Relaxed structures: I4/mmm Ca4P2O(001) on Fm-3m PbS(100)

4 cells of Ca4P2O(001) on 5 of PbS(100), with [100] along [01-3]; the film is strained by +4.8% and +4.8% in the plane and −2.1% along its normal. The learned potential PET-MAD placed the film on the substrate, for up to three pairs of terminations. DFT then relaxed up to 6 Å on each side of the interface, with the rest of the substrate held and the rest of the film rigid, and the same atoms of each slab alone.

The strained slab of I4/mmm Ca4P2O(001) alone (48 Ca, 12 O and 24 P atoms), relaxed in r2SCAN+rVV10:
84
Lattice="4.2033 8.4066 0 -8.4066 4.2033 0 0 0 33.6" pbc="T T F"
Ca -2.552 1.601 7.006
Ca -6.47 4.323 7.003
Ca -0.159 6.41 7.006
Ca -4.659 7.927 7.009
P 0.862 2.897 7.445
P -3.587 5.129 7.448
P 2.725 7.22 7.447
P -1.229 9.192 7.447
Ca -1.358 4.009 9.309
Ca -3.456 10.315 9.31
Ca -0.307 0.855 9.425
O -2.408 1.909 9.388
Ca -4.511 2.959 9.413
O -6.613 4.01 9.392
Ca 1.793 5.061 9.424
O -0.309 6.108 9.394
Ca -2.41 7.161 9.422
O -4.51 8.217 9.391
Ca -5.56 6.11 9.576
Ca 0.742 8.213 9.577
P 0.745 2.959 11.425
P -3.458 5.061 11.425
P 2.847 7.162 11.425
P -1.357 9.264 11.425
Ca -2.41 1.909 11.992
Ca -6.613 4.01 11.992
Ca -0.308 6.112 11.992
Ca -4.511 8.214 11.992
Ca 0.743 2.961 14.262
Ca -3.461 5.062 14.262
Ca 2.844 7.164 14.262
Ca -1.359 9.266 14.262
P -2.41 1.906 14.829
P -6.614 4.008 14.829
P -0.309 6.109 14.829
P -4.512 8.211 14.829
Ca -0.307 0.858 16.802
Ca -4.51 2.959 16.802
O 0.742 2.96 16.8
Ca -1.359 4.01 16.801
O -3.461 5.062 16.8
Ca 1.795 5.061 16.802
Ca -5.563 6.112 16.801
Ca -2.409 7.163 16.802
O 2.844 7.164 16.8
Ca 0.742 8.213 16.801
O -1.359 9.265 16.8
Ca -3.461 10.315 16.801
P -2.408 1.908 18.773
P -6.611 4.01 18.773
P -0.306 6.112 18.773
P -4.509 8.213 18.773
Ca 0.743 2.96 19.341
Ca -3.46 5.061 19.341
Ca 2.845 7.163 19.341
Ca -1.359 9.265 19.341
Ca -2.41 1.91 21.611
Ca -6.613 4.011 21.611
Ca -0.308 6.113 21.611
Ca -4.512 8.215 21.611
P 0.742 2.957 22.178
P -3.461 5.058 22.178
P 2.844 7.16 22.178
P -1.36 9.262 22.178
Ca -0.31 0.856 24.171
O -2.411 1.907 24.214
Ca -4.513 2.958 24.171
O -6.614 4.009 24.214
Ca -1.359 4.009 24.17
Ca 1.792 5.06 24.171
Ca -5.562 6.11 24.17
O -0.309 6.111 24.214
Ca -2.411 7.161 24.171
O -4.512 8.212 24.214
Ca 0.743 8.212 24.17
Ca -3.461 10.314 24.17
P 0.738 2.952 26.161
P -3.465 5.053 26.161
P 2.84 7.155 26.161
P -1.363 9.257 26.161
Ca -2.408 1.917 26.597
Ca -6.611 4.019 26.597
Ca -0.306 6.121 26.597
Ca -4.51 8.222 26.597
